Relaxed point defects in HfTaC2 (Fd-3m)

Each is one defect in a periodic cell, named by the atoms that it adds and removes. Nearby atoms may have rearranged, and its site needn't be the most stable one. Unless it was free, the lattice is the bulk crystal's, which may come from another functional.

One C vacancy (C47Hf24Ta24), relaxed in r2SCAN:
95
Lattice="9.0873 4.5436 -4.5436 -13.6309 -18.1745 4.5436 -18.1745 0 0" pbc="T T T"
Hf -15.903 -4.533 -2.266
Hf -6.813 -4.533 -2.273
Ta -11.376 -4.433 -2.282
Ta -13.654 -2.272 -2.264
C -11.385 -2.32 -2.296
Hf -9.068 -2.273 -2.267
Ta -4.57 -2.271 -2.277
C -2.297 -2.297 -2.32
Hf 0.017 -2.268 -2.272
Hf -11.36 -0.015 -2.272
C -9.058 0.029 -2.302
Ta -6.823 0.026 -2.28
Hf -2.271 0.015 -2.272
C 0.027 0.029 -2.302
Ta 2.276 -0.018 -2.264
C 2.245 2.243 -2.284
C -6.84 2.26 -2.298
Ta -0.018 2.27 -2.269
C -9.126 -4.58 -2.243
C -0.031 -4.577 -2.242
C -6.788 -2.24 -2.239
C 2.297 -2.246 -2.246
C -13.661 -0.03 -2.248
C -4.576 -0.028 -2.235
Hf -20.458 -11.369 -0.076
Hf -22.712 -13.624 0.01
Ta -18.19 -13.611 0.018
C -15.931 -13.602 0.026
C -6.848 -13.607 0.027
C -18.153 -11.392 0.029
Ta -15.903 -11.354 -0.011
Hf -11.357 -11.356 0.016
C -9.059 -11.39 0.033
Ta -6.809 -11.363 -0.013
C -13.659 -11.337 -0.031
C -4.567 -11.329 -0.025
C -20.477 -9.064 0.032
Hf -18.188 -9.101 0.018
C -15.875 -9.118 -0.03
Ta -13.615 -9.065 -0.014
C -11.387 -9.055 0.024
Hf -9.099 -9.07 -0.015
C -6.785 -9.119 -0.031
Ta -4.528 -9.106 0.02
C -18.205 -6.78 -0.031
Hf -15.902 -6.818 0.009
C -13.602 -6.84 0.027
C -9.13 -6.792 -0.038
Hf -6.812 -6.81 0.012
C -4.511 -6.845 0.027
Ta -2.276 -6.814 -0.026
Hf -13.619 -4.559 -0.01
C -11.334 -4.585 -0.042
Ta -9.117 -4.572 -0.031
C -2.243 -4.573 -0.028
Ta -18.173 -4.545 0.003
C -15.935 -4.514 0.036
C -6.845 -4.51 0.029
Hf -4.544 -4.542 -0.003
C -18.148 -2.309 0.027
Ta -15.904 -2.262 -0.014
Hf -11.357 -2.272 0.016
C -9.057 -2.296 0.03
Ta -6.82 -2.282 0.023
Hf -2.273 -2.273 -0.015
C -13.662 -2.241 -0.033
C -4.575 -2.242 -0.026
C -15.875 -0.023 -0.024
Hf -9.087 0 -0.003
C -6.786 -0.03 -0.028
Ta -4.545 -0.007 -0.005
Ta -11.369 -6.825 0.111
C -18.156 -13.599 2.245
C -9.059 -13.601 2.235
C -25.005 -11.386 2.249
C -15.946 -11.383 2.246
C -22.684 -9.064 2.239
C -13.6 -9.058 2.25
Hf -27.247 -15.902 2.276
C -24.962 -15.879 2.295
Ta -22.74 -15.888 2.281
Hf -18.161 -15.9 2.272
C -15.877 -15.877 2.298
C -22.744 -13.659 2.296
Hf -20.453 -13.705 2.263
C -13.659 -13.66 2.301
Ta -24.984 -13.641 2.278
Ta -15.902 -13.645 2.267
Hf -11.363 -13.616 2.274
Hf -22.798 -11.37 2.268
Ta -18.06 -11.369 2.257
Hf -13.659 -11.36 2.265
Ta -9.046 -11.37 2.267
C -11.332 -11.331 2.3
Ta -11.353 -9.115 2.275
